Relaxed point defects in ZnZrN2 (Pna21)

Each is one defect in a periodic cell, named by the atoms that it adds and removes. Nearby atoms may have rearranged, and its site needn't be the most stable one. Unless it was free, the lattice is the bulk crystal's, which may come from another functional.

One Zn vacancy (N32Zn15Zr16, net moment 2 μB), relaxed in r2SCAN:
63
Lattice="0 0 -10.4924 6.0405 6.8403 5.2462 6.0405 -6.8403 -5.2462" pbc="T T T"
N 6.426 -6.043 -13.604
Zr 5.416 -4.249 -13.253
N 5.521 -4.27 -11.166
N 2.577 -2.599 -11.089
N 8.607 -2.578 -11.078
N 5.657 -0.886 -11.078
Zn 6.562 -5.949 -10.534
Zr 6.614 -2.61 -10.523
Zr 3.658 -0.906 -10.507
Zr 9.601 -0.875 -10.519
N 6.5 -5.952 -8.47
N 6.477 0.861 -8.459
N 3.487 2.602 -8.454
N 9.441 2.583 -8.462
N 6.524 -2.616 -8.421
N 3.545 -0.838 -8.416
N 9.533 -0.84 -8.434
Zr 2.462 0.875 -7.989
Zn 2.537 -2.559 -7.876
Zn 8.546 -2.587 -7.883
Zn 5.556 -0.867 -7.875
Zr 8.461 0.869 -7.885
Zr 5.471 2.577 -7.899
Zr 5.452 -4.29 -7.789
N 2.528 0.858 -5.902
N 5.518 5.834 -5.949
N 8.64 -2.568 -5.849
N 2.562 -2.534 -5.843
N 5.589 -0.81 -5.836
N 8.553 0.83 -5.798
N 5.555 2.591 -5.804
N 5.442 -4.102 -5.727
Zr 6.627 -2.513 -5.272
Zr 9.644 -0.866 -5.287
Zr 3.596 -0.834 -5.292
Zn 6.538 0.864 -5.25
Zn 3.517 2.548 -5.252
Zn 9.594 2.549 -5.268
Zr 6.649 4.261 -5.246
N 6.547 -2.556 -3.19
N 3.511 -0.819 -3.195
N 9.557 -0.826 -3.2
N 6.481 0.857 -3.209
N 3.457 2.545 -3.21
N 9.523 2.575 -3.218
N 6.543 4.238 -3.162
Zr 8.48 0.878 -2.67
Zn 5.503 5.941 -2.66
Zn 2.496 -2.534 -2.635
Zn 8.558 -2.548 -2.636
Zn 5.532 -0.849 -2.629
Zr 5.448 2.54 -2.631
Zr 2.444 0.862 -2.549
N 8.556 0.836 -0.584
N 5.577 2.594 -0.552
N 5.6 6.014 -0.619
N 2.732 0.809 -0.516
Zn 6.546 0.85 -0.014
Zn 3.547 2.573 -0.009
Zn 9.517 2.58 -0.014
Zr 6.623 4.308 -0.044
N 6.532 4.29 2.048
Zn 5.552 6.042 2.564
